Cd4TaNbN6 (C2)

This crystal was modelled from Mg2TaN3 (C2/c; itself a constructed crystal) by replacing 50% of the Ta by Nb in an ordered pattern, then replacing Mg by Cd.

We optimised the atoms and lattice with plane-wave r2SCAN, keeping the symmetry. For comparison we relaxed it with the hybrid HSE06 and PBEsol.

Computing times, on virtual CPUs of a shared AMD EPYC server
Method | k-points | One run
r2SCAN | 5×5×5 | 2.1 min on 1 CPU
PBEsol | 5×5×5 | 76 s on 1 CPU
r2SCAN+rVV10 | 5×5×5 | 75 s on 1 CPU
HSE06 | 3×3×3 | 1.9 min on 1 CPU
HISS | 3×3×3 | 2 min on 1 CPU
One run is the wall time to compute the 12-atom cell from scratch, at fixed geometry with those k-points, plus any analysis of its bands, orbitals and charges, which differs between methods. Semilocal runs correct the energies, forces and stresses of HSE06 and HISS for a coarse k-mesh, and a single run's time leaves them out.

The cell's proportions changed by 24% as it relaxed. The HSE06 k-mesh is coarse, which can put its gap about 0.05 eV off.

Monoclinic, C2 (No. 5), with a = 10.983 Å, b = 6.362 Å, c = 5.973 Å, β = 122.5°
N 2b (0, 0.110, 1/2), 2a (0, 0.891, 0), 4c (0.1388, 0.444, 0.339), 4c (0.3631, 0.056, 0.159)
Cd 4c (0.1617, 0.092, 0.335), 4c (0.3384, 0.408, 0.164)
Nb 2b (0, 0.411, 1/2)
Ta 2a (0, 0.588, 0)

Ta has 5 N at 1.93 to 2.18 Å; Nb has 5 N at 1.92 to 2.20 Å; Cd has 4 N at 2.21 to 2.45 Å.

Property | r2SCAN | HSE06 | PBEsol
Band gap (eV) | 1.25 | 1.93 | 0.81
Formation energy (eV/atom) | −0.347 | −0.215 | −0.240
Volume per atom (Å³) | 14.67 | 14.74 | 14.57
Bulk modulus (GPa) | n/a | 123 | 128
Harmonic-mean electron mass (m_e) | 0.469 | 0.494 | 0.437
Harmonic-mean hole mass (m_e) | 0.78 | n/a | n/a

In r2SCAN the gap is nearly direct; the valence edge is mainly N p. The hybrid HISS in a DFT program disagrees on the band gap, giving 2.58 eV.

At 0 K, r2SCAN finds no imaginary vibration at the zone centre.